Relaxed structures from a DFT study of Ta((CH3)3CN)(N(CH3)2)3 adsorbed on N-terminated ε-TaN(10-11)

They can include metastable forms and reference structures, such as a clean host or a free molecule. Learned potentials proposed many of the starting structures, and made any amorphous part.

A slab (C10H27N88Ta85), relaxed in rev-vdW-DF2 with the first 98 atoms held:
210
Lattice="14.9646 0 0 -5.2147 13.088 0 0 0 27.5" pbc="T T F"
N 11.251 1.442 6
N 1.955 3.312 6
N 7.623 5.182 6
N -1.673 7.051 6
N 3.996 8.921 6
N 9.664 10.791 6
N 0.368 12.661 6
Ta 7.607 0.112 6.553
Ta 13.276 1.981 6.553
Ta 3.98 3.851 6.553
Ta 9.648 5.721 6.553
Ta 0.352 7.59 6.553
Ta 6.02 9.46 6.553
Ta -3.276 11.33 6.553
N 3.023 0.073 6.961
Ta 1.599 1.541 6.961
N 8.692 1.943 6.961
Ta 7.267 3.411 6.961
N -0.604 3.812 6.961
Ta -2.029 5.281 6.961
N 5.064 5.682 6.961
Ta 3.64 7.15 6.961
N 10.732 7.552 6.961
Ta 9.308 9.02 6.961
N 1.436 9.422 6.961
Ta 0.012 10.89 6.961
N 7.105 11.291 6.961
Ta 5.68 12.76 6.961
Ta 4.886 1.101 7.369
Ta 10.555 2.971 7.369
Ta 1.259 4.841 7.369
Ta 6.927 6.711 7.369
Ta -2.369 8.58 7.369
Ta 3.3 10.45 7.369
Ta 8.968 12.32 7.369
N -0.182 1.239 7.922
N 5.487 3.109 7.922
N 11.155 4.979 7.922
N 1.859 6.848 7.922
N 7.527 8.718 7.922
N -1.769 10.588 7.922
N 3.9 12.457 7.922
N 6.716 0.673 8.447
N 12.385 2.542 8.447
N 3.089 4.412 8.447
N 8.757 6.282 8.447
N -0.539 8.151 8.447
N 5.129 10.021 8.447
N -4.167 11.891 8.447
Ta 8.741 1.212 9
Ta -0.555 3.081 9
Ta 5.113 4.951 9
Ta 10.782 6.821 9
Ta 1.486 8.69 9
Ta 7.154 10.56 9
Ta -2.142 12.43 9
Ta 12.029 0.772 9.408
N 4.157 1.173 9.408
Ta 2.733 2.641 9.408
N 9.826 3.043 9.408
Ta 8.401 4.511 9.408
N 0.529 4.912 9.408
Ta -0.895 6.381 9.408
N 6.198 6.782 9.408
Ta 4.773 8.251 9.408
N -3.098 8.652 9.408
Ta 10.442 10.12 9.408
N 2.57 10.521 9.408
Ta 1.146 11.99 9.408
N 8.239 12.391 9.408
Ta 0.352 0.332 9.816
Ta 6.02 2.201 9.816
Ta 11.689 4.071 9.816
Ta 2.393 5.941 9.816
Ta 8.061 7.811 9.816
Ta -1.235 9.68 9.816
Ta 4.433 11.55 9.816
N 10.248 0.469 10.369
N 0.952 2.339 10.369
N 6.62 4.209 10.369
N 12.289 6.078 10.369
N 2.993 7.948 10.369
N 8.661 9.818 10.369
N -0.635 11.688 10.369
N 7.85 1.772 10.894
N -1.446 3.642 10.894
N 4.223 5.512 10.894
N 9.891 7.382 10.894
N 0.595 9.251 10.894
N 6.263 11.121 10.894
N -3.033 12.991 10.894
Ta 4.206 0.442 11.447
Ta 9.875 2.312 11.447
Ta 0.579 4.181 11.447
Ta 6.247 6.051 11.447
Ta -3.049 7.921 11.447
Ta 2.619 9.79 11.447
Ta 8.288 11.66 11.447
N 14.596 0.393 11.85
Ta 13.181 1.864 11.847
Ta 9.552 5.605 11.849
N 7.329 7.873 11.846
Ta 5.912 9.345 11.848
N 5.29 2.268 11.857
Ta 3.874 3.745 11.879
N 10.967 4.137 11.861
N 1.668 6.01 11.866
Ta 0.245 7.474 11.85
N -1.96 9.745 11.855
Ta -3.374 11.213 11.852
N 3.711 11.615 11.854
Ta 2.296 13.083 11.852
Ta 1.494 1.436 12.264
Ta 7.16 3.296 12.264
Ta 12.823 5.18 12.271
Ta 3.536 7.052 12.278
Ta 9.197 8.905 12.266
Ta -0.099 10.781 12.263
Ta 5.568 12.651 12.263
N 11.395 1.577 12.793
N 2.077 3.446 12.818
N 7.765 5.309 12.786
N -1.544 7.193 12.793
N 4.121 9.058 12.794
N 9.802 10.914 12.793
N 0.509 12.795 12.793
N 8.977 2.824 13.336
N 11.014 8.435 13.338
N 1.718 10.315 13.326
N 7.381 12.18 13.331
N 3.307 0.953 13.356
N -0.332 4.694 13.351
N 5.362 6.563 13.379
Ta 5.385 1.604 13.93
Ta 11.053 3.481 13.937
Ta 1.712 5.351 13.926
Ta 7.435 7.204 13.914
Ta -1.869 9.082 13.928
Ta 3.811 10.949 13.928
Ta 9.455 12.807 13.919
Ta -0.722 2.871 14.242
Ta 6.977 10.369 14.245
Ta 8.561 1.034 14.276
N 0.752 1.499 14.276
N 6.446 3.419 14.322
Ta 4.948 4.757 14.268
N 12.084 5.3 14.313
Ta 10.59 6.642 14.272
N 2.765 7.17 14.27
Ta 1.299 8.524 14.253
N 8.481 9.021 14.326
N -0.813 10.898 14.322
Ta -2.322 12.236 14.259
N 4.848 12.778 14.316
Ta 11.956 0.741 14.586
Ta 2.63 2.515 14.646
Ta 8.33 4.477 14.588
Ta -0.96 6.347 14.624
Ta 10.374 10.082 14.596
Ta 1.08 11.958 14.59
Ta 4.718 8.181 14.727
N 5.25 10.075 15.137
N 6.802 0.701 15.169
N 12.493 2.563 15.153
N 8.836 6.308 15.165
N -0.444 8.191 15.153
N -4.082 11.915 15.158
N 3.173 4.516 15.262
H -0.193 5.467 16.295
N 4.551 7.573 16.65
H 2.495 7.154 16.779
H 0.778 0.641 16.927
N 2.29 2.142 16.911
H 0.166 2.324 16.945
H -1.5 4.446 17.03
H 6.639 7.794 16.96
H 5.513 3.489 17.094
C -0.988 5.415 17.12
H -1.737 6.225 17.142
H 3.089 0.194 17.204
H 4.309 1.484 17.214
Ta 2.683 4.184 17.214
C 0.95 1.655 17.324
C 3.324 7.499 17.414
C 3.291 1.229 17.531
C 5.699 7.778 17.531
H 0.523 7.532 17.849
H 3.04 8.49 17.826
N 1.212 4.847 18.018
C 5.491 3.818 18.149
H 5.608 8.737 18.078
H 6.22 4.643 18.261
H 3.428 6.81 18.273
H 5.766 6.961 18.275
H 0.888 1.636 18.425
C -0.04 5.48 18.352
N 4.149 4.24 18.549
H 3.217 1.278 18.634
C 0.194 6.955 18.724
H 5.838 2.968 18.767
H -0.74 7.406 19.094
H -0.825 3.672 19.28
C -0.688 4.734 19.529
H 0.958 7.03 19.511
H -1.67 5.169 19.772
C 4.104 4.639 19.949
H 4.804 5.473 20.147
H 3.09 4.954 20.219
H -0.044 4.803 20.418
H 4.402 3.798 20.603

A slab (C10H27N88Ta85), relaxed in rev-vdW-DF2 with the first 98 atoms held:
210
Lattice="14.9646 0 0 -5.2147 13.088 0 0 0 27.5" pbc="T T F"
N 11.251 1.442 6
N 1.955 3.312 6
N 7.623 5.182 6
N -1.673 7.051 6
N 3.996 8.921 6
N 9.664 10.791 6
N 0.368 12.661 6
Ta 7.607 0.112 6.553
Ta 13.276 1.981 6.553
Ta 3.98 3.851 6.553
Ta 9.648 5.721 6.553
Ta 0.352 7.59 6.553
Ta 6.02 9.46 6.553
Ta -3.276 11.33 6.553
N 3.023 0.073 6.961
Ta 1.599 1.541 6.961
N 8.692 1.943 6.961
Ta 7.267 3.411 6.961
N -0.604 3.812 6.961
Ta -2.029 5.281 6.961
N 5.064 5.682 6.961
Ta 3.64 7.15 6.961
N 10.732 7.552 6.961
Ta 9.308 9.02 6.961
N 1.436 9.422 6.961
Ta 0.012 10.89 6.961
N 7.105 11.291 6.961
Ta 5.68 12.76 6.961
Ta 4.886 1.101 7.369
Ta 10.555 2.971 7.369
Ta 1.259 4.841 7.369
Ta 6.927 6.711 7.369
Ta -2.369 8.58 7.369
Ta 3.3 10.45 7.369
Ta 8.968 12.32 7.369
N -0.182 1.239 7.922
N 5.487 3.109 7.922
N 11.155 4.979 7.922
N 1.859 6.848 7.922
N 7.527 8.718 7.922
N -1.769 10.588 7.922
N 3.9 12.457 7.922
N 6.716 0.673 8.447
N 12.385 2.542 8.447
N 3.089 4.412 8.447
N 8.757 6.282 8.447
N -0.539 8.151 8.447
N 5.129 10.021 8.447
N -4.167 11.891 8.447
Ta 8.741 1.212 9
Ta -0.555 3.081 9
Ta 5.113 4.951 9
Ta 10.782 6.821 9
Ta 1.486 8.69 9
Ta 7.154 10.56 9
Ta -2.142 12.43 9
Ta 12.029 0.772 9.408
N 4.157 1.173 9.408
Ta 2.733 2.641 9.408
N 9.826 3.043 9.408
Ta 8.401 4.511 9.408
N 0.529 4.912 9.408
Ta -0.895 6.381 9.408
N 6.198 6.782 9.408
Ta 4.773 8.251 9.408
N -3.098 8.652 9.408
Ta 10.442 10.12 9.408
N 2.57 10.521 9.408
Ta 1.146 11.99 9.408
N 8.239 12.391 9.408
Ta 0.352 0.332 9.816
Ta 6.02 2.201 9.816
Ta 11.689 4.071 9.816
Ta 2.393 5.941 9.816
Ta 8.061 7.811 9.816
Ta -1.235 9.68 9.816
Ta 4.433 11.55 9.816
N 10.248 0.469 10.369
N 0.952 2.339 10.369
N 6.62 4.209 10.369
N 12.289 6.078 10.369
N 2.993 7.948 10.369
N 8.661 9.818 10.369
N -0.635 11.688 10.369
N 7.85 1.772 10.894
N -1.446 3.642 10.894
N 4.223 5.512 10.894
N 9.891 7.382 10.894
N 0.595 9.251 10.894
N 6.263 11.121 10.894
N -3.033 12.991 10.894
Ta 4.206 0.442 11.447
Ta 9.875 2.312 11.447
Ta 0.579 4.181 11.447
Ta 6.247 6.051 11.447
Ta -3.049 7.921 11.447
Ta 2.619 9.79 11.447
Ta 8.288 11.66 11.447
Ta 3.879 3.733 11.845
N 7.328 7.883 11.844
Ta 5.908 9.344 11.847
N 14.594 0.395 11.859
Ta 13.18 1.866 11.853
N 5.298 2.269 11.858
N 10.957 4.136 11.856
Ta 9.541 5.607 11.853
N 1.671 6.011 11.859
Ta 0.252 7.475 11.85
N -1.964 9.744 11.86
Ta -3.376 11.214 11.854
N 3.711 11.611 11.857
Ta 2.298 13.084 11.852
Ta 1.489 1.429 12.266
Ta 7.167 3.309 12.271
Ta 12.822 5.168 12.267
Ta 3.537 7.062 12.281
Ta 9.198 8.908 12.255
Ta -0.103 10.775 12.268
Ta 5.571 12.651 12.261
N 11.392 1.579 12.793
N 2.097 3.445 12.791
N 7.751 5.319 12.792
N -1.534 7.181 12.796
N 4.128 9.051 12.814
N 9.806 10.923 12.799
N 0.508 12.788 12.794
N 3.302 0.952 13.338
N -0.323 4.699 13.339
N 5.342 6.569 13.338
N 11.012 8.436 13.34
N 1.718 10.3 13.341
N 7.386 12.187 13.324
N 8.977 2.844 13.382
Ta 5.373 1.598 13.926
Ta 11.053 3.474 13.932
Ta 1.756 5.343 13.931
Ta 7.406 7.192 13.916
Ta -1.885 9.078 13.935
Ta 3.812 10.933 13.919
Ta 9.463 12.82 13.935
Ta 6.986 10.381 14.231
Ta 8.563 1.015 14.257
N 0.764 1.55 14.321
Ta -0.731 2.903 14.273
N 6.418 3.404 14.286
Ta 4.95 4.774 14.277
N 12.093 5.293 14.323
Ta 10.584 6.639 14.255
N 2.802 7.165 14.309
Ta 1.299 8.498 14.266
N 8.467 9.021 14.256
N -0.829 10.899 14.323
Ta -2.333 12.244 14.274
N 4.854 12.763 14.311
Ta 11.956 0.739 14.592
Ta 2.658 2.608 14.595
Ta -0.976 6.346 14.595
Ta 10.337 10.066 14.627
Ta 1.073 11.948 14.593
Ta 8.286 4.466 14.71
Ta 4.775 8.143 14.742
N 6.808 0.684 15.146
N 5.255 10.056 15.107
N 12.474 2.567 15.157
N 3.188 4.436 15.153
N 8.827 6.365 15.162
N -0.455 8.171 15.159
N -4.088 11.904 15.158
H 9.885 8.785 16.549
N 7.923 4.387 16.831
H 3.248 6.218 16.815
H 6.291 3.004 16.854
N 4.759 7.741 16.868
H 8.578 10.027 16.878
Ta 6.694 6.399 16.959
H 7.881 2.291 17.188
H 2.661 7.859 17.201
H 9.768 5.365 17.26
C 9.374 9.414 17.325
C 7.249 3.182 17.355
H 4.435 4.364 17.447
C 3.491 7.142 17.35
H 5.882 9.46 17.442
H 9.77 3.604 17.565
C 9.168 4.529 17.628
H 4.124 9.604 17.691
N 7.802 7.536 17.786
C 4.988 8.916 17.75
H 10.116 10.072 17.803
H 10.501 7.094 18.217
H 7.088 3.285 18.44
H 3.565 6.937 18.43
C 8.777 8.432 18.368
C 4.727 4.569 18.487
N 5.802 5.554 18.564
H 8.912 4.708 18.689
H 5.102 8.575 18.794
H 5.03 3.613 18.954
H 3.825 4.917 19.024
C 9.934 7.631 18.991
H 7.313 9.914 19.05
H 10.626 8.31 19.512
C 8.11 9.286 19.467
H 9.552 6.898 19.715
H 8.855 9.941 19.943
C 6.126 5.818 19.957
H 6.945 6.54 20.031
H 7.672 8.64 20.241
H 6.427 4.886 20.477
H 5.246 6.216 20.503

A slab (C10H27N88Ta85), relaxed in rev-vdW-DF2 with the first 98 atoms held:
210
Lattice="14.9646 0 0 -5.2147 13.088 0 0 0 27.5" pbc="T T F"
N 11.251 1.442 6
N 1.955 3.312 6
N 7.623 5.182 6
N -1.673 7.051 6
N 3.996 8.921 6
N 9.664 10.791 6
N 0.368 12.661 6
Ta 7.607 0.112 6.553
Ta 13.276 1.981 6.553
Ta 3.98 3.851 6.553
Ta 9.648 5.721 6.553
Ta 0.352 7.59 6.553
Ta 6.02 9.46 6.553
Ta -3.276 11.33 6.553
N 3.023 0.073 6.961
Ta 1.599 1.541 6.961
N 8.692 1.943 6.961
Ta 7.267 3.411 6.961
N -0.604 3.812 6.961
Ta -2.029 5.281 6.961
N 5.064 5.682 6.961
Ta 3.64 7.15 6.961
N 10.732 7.552 6.961
Ta 9.308 9.02 6.961
N 1.436 9.422 6.961
Ta 0.012 10.89 6.961
N 7.105 11.291 6.961
Ta 5.68 12.76 6.961
Ta 4.886 1.101 7.369
Ta 10.555 2.971 7.369
Ta 1.259 4.841 7.369
Ta 6.927 6.711 7.369
Ta -2.369 8.58 7.369
Ta 3.3 10.45 7.369
Ta 8.968 12.32 7.369
N -0.182 1.239 7.922
N 5.487 3.109 7.922
N 11.155 4.979 7.922
N 1.859 6.848 7.922
N 7.527 8.718 7.922
N -1.769 10.588 7.922
N 3.9 12.457 7.922
N 6.716 0.673 8.447
N 12.385 2.542 8.447
N 3.089 4.412 8.447
N 8.757 6.282 8.447
N -0.539 8.151 8.447
N 5.129 10.021 8.447
N -4.167 11.891 8.447
Ta 8.741 1.212 9
Ta -0.555 3.081 9
Ta 5.113 4.951 9
Ta 10.782 6.821 9
Ta 1.486 8.69 9
Ta 7.154 10.56 9
Ta -2.142 12.43 9
Ta 12.029 0.772 9.408
N 4.157 1.173 9.408
Ta 2.733 2.641 9.408
N 9.826 3.043 9.408
Ta 8.401 4.511 9.408
N 0.529 4.912 9.408
Ta -0.895 6.381 9.408
N 6.198 6.782 9.408
Ta 4.773 8.251 9.408
N -3.098 8.652 9.408
Ta 10.442 10.12 9.408
N 2.57 10.521 9.408
Ta 1.146 11.99 9.408
N 8.239 12.391 9.408
Ta 0.352 0.332 9.816
Ta 6.02 2.201 9.816
Ta 11.689 4.071 9.816
Ta 2.393 5.941 9.816
Ta 8.061 7.811 9.816
Ta -1.235 9.68 9.816
Ta 4.433 11.55 9.816
N 10.248 0.469 10.369
N 0.952 2.339 10.369
N 6.62 4.209 10.369
N 12.289 6.078 10.369
N 2.993 7.948 10.369
N 8.661 9.818 10.369
N -0.635 11.688 10.369
N 7.85 1.772 10.894
N -1.446 3.642 10.894
N 4.223 5.512 10.894
N 9.891 7.382 10.894
N 0.595 9.251 10.894
N 6.263 11.121 10.894
N -3.033 12.991 10.894
Ta 4.206 0.442 11.447
Ta 9.875 2.312 11.447
Ta 0.579 4.181 11.447
Ta 6.247 6.051 11.447
Ta -3.049 7.921 11.447
Ta 2.619 9.79 11.447
Ta 8.288 11.66 11.447
Ta 3.883 3.735 11.849
N 10.958 4.151 11.849
Ta 9.533 5.608 11.842
N 14.592 0.391 11.853
Ta 13.179 1.869 11.856
N 5.294 2.261 11.858
N 1.659 6.008 11.855
Ta 0.238 7.475 11.86
N 7.334 7.873 11.857
Ta 5.924 9.348 11.855
N -1.956 9.738 11.861
Ta -3.37 11.21 11.856
N 3.714 11.619 11.862
Ta 2.295 13.083 11.853
Ta 1.505 1.424 12.255
Ta 7.149 3.298 12.264
Ta 12.826 5.187 12.262
Ta 3.524 7.042 12.268
Ta 9.194 8.909 12.264
Ta -0.099 10.771 12.269
Ta 5.579 12.668 12.285
N 11.394 1.592 12.811
N 2.101 3.443 12.792
N 7.751 5.312 12.798
N -1.547 7.179 12.807
N 4.136 9.056 12.798
N 9.802 10.921 12.793
N 0.51 12.786 12.795
N 3.312 0.95 13.344
N 8.96 2.828 13.322
N 5.338 6.57 13.337
N 11.008 8.443 13.324
N 1.718 10.296 13.344
N -0.315 4.712 13.351
N 7.386 12.199 13.39
Ta 5.378 1.593 13.934
Ta 11.006 3.506 13.895
Ta 1.76 5.333 13.925
Ta 7.407 7.213 13.936
Ta -1.867 9.047 13.937
Ta 3.793 10.964 13.932
Ta 9.468 12.814 13.926
Ta -0.641 2.888 14.208
N 12.035 5.318 14.242
Ta 10.56 6.659 14.247
Ta 8.555 1.04 14.268
N 0.801 1.504 14.275
N 6.429 3.411 14.323
Ta 4.935 4.769 14.268
N 2.794 7.168 14.321
Ta 1.278 8.49 14.274
N 8.48 9.024 14.325
Ta 6.973 10.368 14.263
N -0.814 10.873 14.327
Ta -2.311 12.235 14.268
N 4.842 12.782 14.325
Ta 2.642 2.594 14.621
Ta 8.321 4.471 14.593
Ta 4.699 8.223 14.595
Ta 10.374 10.081 14.592
Ta 1.076 11.95 14.595
Ta 11.965 0.742 14.679
Ta -1.002 6.244 14.736
N 12.525 2.725 15.116
N 3.185 4.452 15.143
N 6.803 0.692 15.163
N 8.823 6.301 15.165
N -0.465 8.111 15.177
N 5.221 10.051 15.159
N -4.072 11.911 15.164
H 1.926 1.5 16.466
N -1.431 5.269 16.725
H 11.49 5.908 16.831
N 11.815 0.83 16.918
H 9.847 1.654 17.008
H 1.974 3.279 17.006
Ta 12.85 2.863 17.124
H 0.625 4.939 17.188
H -2.285 7.193 17.198
H 8.311 12.684 17.186
H 4.712 12.968 17.187
C 1.983 2.223 17.32
C 12.458 6.115 17.312
C 10.43 0.829 17.443
H 10.136 3.971 17.441
H 6.745 11.847 17.402
C -0.229 5.512 17.57
H 0.044 6.585 17.575
C 7.296 12.789 17.58
H -4.557 12.921 17.571
N -0.481 2.334 17.66
H 2.93 2.021 17.841
C 0.778 1.911 18.241
H 12.353 5.907 18.392
C 0.773 0.396 18.508
H 10.435 0.935 18.544
C 10.395 3.921 18.514
H -0.429 5.215 18.616
N 11.753 3.417 18.702
H 7.345 12.955 18.674
H 10.287 4.939 18.933
H 1.73 0.101 18.966
H 9.655 3.268 19.014
H -0.038 0.129 19.199
H 1.03 3.74 19.427
C 1.002 2.653 19.574
H 1.953 2.337 20.028
C 12.105 3.375 20.113
H 13.121 2.986 20.246
H 0.194 2.413 20.279
H 12.053 4.385 20.564
H 11.404 2.729 20.676

A slab (C10H27N88Ta85), relaxed in rev-vdW-DF2 with the first 98 atoms held:
210
Lattice="14.9646 0 0 -5.2147 13.088 0 0 0 27.5" pbc="T T F"
N 11.251 1.442 6
N 1.955 3.312 6
N 7.623 5.182 6
N -1.673 7.051 6
N 3.996 8.921 6
N 9.664 10.791 6
N 0.368 12.661 6
Ta 7.607 0.112 6.553
Ta 13.276 1.981 6.553
Ta 3.98 3.851 6.553
Ta 9.648 5.721 6.553
Ta 0.352 7.59 6.553
Ta 6.02 9.46 6.553
Ta -3.276 11.33 6.553
N 3.023 0.073 6.961
Ta 1.599 1.541 6.961
N 8.692 1.943 6.961
Ta 7.267 3.411 6.961
N -0.604 3.812 6.961
Ta -2.029 5.281 6.961
N 5.064 5.682 6.961
Ta 3.64 7.15 6.961
N 10.732 7.552 6.961
Ta 9.308 9.02 6.961
N 1.436 9.422 6.961
Ta 0.012 10.89 6.961
N 7.105 11.291 6.961
Ta 5.68 12.76 6.961
Ta 4.886 1.101 7.369
Ta 10.555 2.971 7.369
Ta 1.259 4.841 7.369
Ta 6.927 6.711 7.369
Ta -2.369 8.58 7.369
Ta 3.3 10.45 7.369
Ta 8.968 12.32 7.369
N -0.182 1.239 7.922
N 5.487 3.109 7.922
N 11.155 4.979 7.922
N 1.859 6.848 7.922
N 7.527 8.718 7.922
N -1.769 10.588 7.922
N 3.9 12.457 7.922
N 6.716 0.673 8.447
N 12.385 2.542 8.447
N 3.089 4.412 8.447
N 8.757 6.282 8.447
N -0.539 8.151 8.447
N 5.129 10.021 8.447
N -4.167 11.891 8.447
Ta 8.741 1.212 9
Ta -0.555 3.081 9
Ta 5.113 4.951 9
Ta 10.782 6.821 9
Ta 1.486 8.69 9
Ta 7.154 10.56 9
Ta -2.142 12.43 9
Ta 12.029 0.772 9.408
N 4.157 1.173 9.408
Ta 2.733 2.641 9.408
N 9.826 3.043 9.408
Ta 8.401 4.511 9.408
N 0.529 4.912 9.408
Ta -0.895 6.381 9.408
N 6.198 6.782 9.408
Ta 4.773 8.251 9.408
N -3.098 8.652 9.408
Ta 10.442 10.12 9.408
N 2.57 10.521 9.408
Ta 1.146 11.99 9.408
N 8.239 12.391 9.408
Ta 0.352 0.332 9.816
Ta 6.02 2.201 9.816
Ta 11.689 4.071 9.816
Ta 2.393 5.941 9.816
Ta 8.061 7.811 9.816
Ta -1.235 9.68 9.816
Ta 4.433 11.55 9.816
N 10.248 0.469 10.369
N 0.952 2.339 10.369
N 6.62 4.209 10.369
N 12.289 6.078 10.369
N 2.993 7.948 10.369
N 8.661 9.818 10.369
N -0.635 11.688 10.369
N 7.85 1.772 10.894
N -1.446 3.642 10.894
N 4.223 5.512 10.894
N 9.891 7.382 10.894
N 0.595 9.251 10.894
N 6.263 11.121 10.894
N -3.033 12.991 10.894
Ta 4.206 0.442 11.447
Ta 9.875 2.312 11.447
Ta 0.579 4.181 11.447
Ta 6.247 6.051 11.447
Ta -3.049 7.921 11.447
Ta 2.619 9.79 11.447
Ta 8.288 11.66 11.447
Ta 0.251 7.472 11.845
Ta -3.377 11.214 11.849
N 3.7 11.623 11.848
Ta 2.28 13.084 11.848
N 14.589 0.394 11.859
Ta 13.177 1.865 11.855
N 5.298 2.263 11.857
Ta 3.885 3.735 11.852
N 10.965 4.135 11.859
Ta 9.551 5.605 11.853
N 1.671 6.009 11.859
N 7.33 7.872 11.855
Ta 5.915 9.345 11.851
N -1.957 9.751 11.857
Ta 1.486 1.427 12.268
Ta 7.157 3.301 12.262
Ta 12.825 5.169 12.266
Ta 3.54 7.05 12.273
Ta 9.195 8.905 12.266
Ta -0.092 10.801 12.278
Ta 5.569 12.649 12.257
N 11.393 1.578 12.799
N 2.095 3.441 12.794
N 7.763 5.316 12.794
N -1.531 7.184 12.79
N 4.126 9.06 12.795
N 9.802 10.918 12.795
N 0.499 12.791 12.812
N 3.305 0.953 13.34
N 8.973 2.836 13.327
N -0.325 4.693 13.337
N 11.014 8.437 13.337
N 1.713 10.311 13.337
N 7.385 12.176 13.341
N 5.348 6.585 13.387
Ta 5.397 1.584 13.921
Ta 11.05 3.473 13.935
Ta 1.745 5.339 13.927
Ta 7.424 7.21 13.933
Ta -1.874 9.081 13.927
Ta 3.778 10.936 13.921
Ta 9.453 12.818 13.934
Ta 8.566 1.033 14.241
Ta 6.968 10.368 14.237
N 0.762 1.551 14.323
Ta -0.739 2.897 14.273
N 6.441 3.413 14.313
Ta 4.935 4.754 14.257
N 12.099 5.291 14.321
Ta 10.602 6.643 14.273
N 2.791 7.147 14.29
Ta 1.322 8.515 14.276
N 8.474 9.021 14.321
N -0.833 10.902 14.3
Ta -2.332 12.239 14.264
N 4.837 12.769 14.265
Ta 11.94 0.731 14.617
Ta 2.66 2.601 14.593
Ta 8.328 4.476 14.592
Ta -0.97 6.347 14.595
Ta 10.362 10.083 14.593
Ta 4.657 8.215 14.717
Ta 1.124 11.879 14.74
N 6.834 0.701 15.114
N 3.181 4.425 15.147
N -0.442 8.175 15.148
N 5.216 10.105 15.137
N 12.47 2.561 15.158
N 8.845 6.304 15.159
N -4.085 11.91 15.16
H 5.835 12.511 16.33
H -0.441 9.871 16.769
H 2.723 6.718 16.85
N 4.275 8.191 16.851
N 1.009 11.45 16.857
Ta 2.951 10.133 16.977
H -1.098 11.489 17.137
H 4.343 6.096 17.224
H 6.041 9.291 17.333
C -0.246 10.804 17.307
H 6.816 11.414 17.332
H 9.296 0.953 17.44
C 3.659 6.952 17.37
H 0.817 8.001 17.412
C 6.239 12.348 17.356
H 7.251 0.13 17.456
H 6.164 7.526 17.606
H 12.123 0.078 17.669
H 5.488 0.181 17.686
C 5.496 8.405 17.673
N 4.037 11.308 17.778
C 1.171 12.627 17.75
C 5.011 12.252 18.292
C 9.614 0.568 18.424
H -0.19 10.606 18.389
H 3.467 7.052 18.451
C 1.044 8.239 18.462
N 2.064 9.278 18.57
H 5.208 8.543 18.732
H 10.36 1.266 18.833
H 1.288 12.286 18.794
H 0.099 8.553 18.943
H 1.372 7.31 18.962
H 8.744 0.555 19.094
H 5.902 10.76 19.617
C 5.501 11.782 19.674
C 2.297 9.601 19.97
H 6.293 12.449 20.046
H 3.048 10.391 20.061
H 4.675 11.794 20.4
H 2.648 8.709 20.528
H 1.361 9.936 20.461
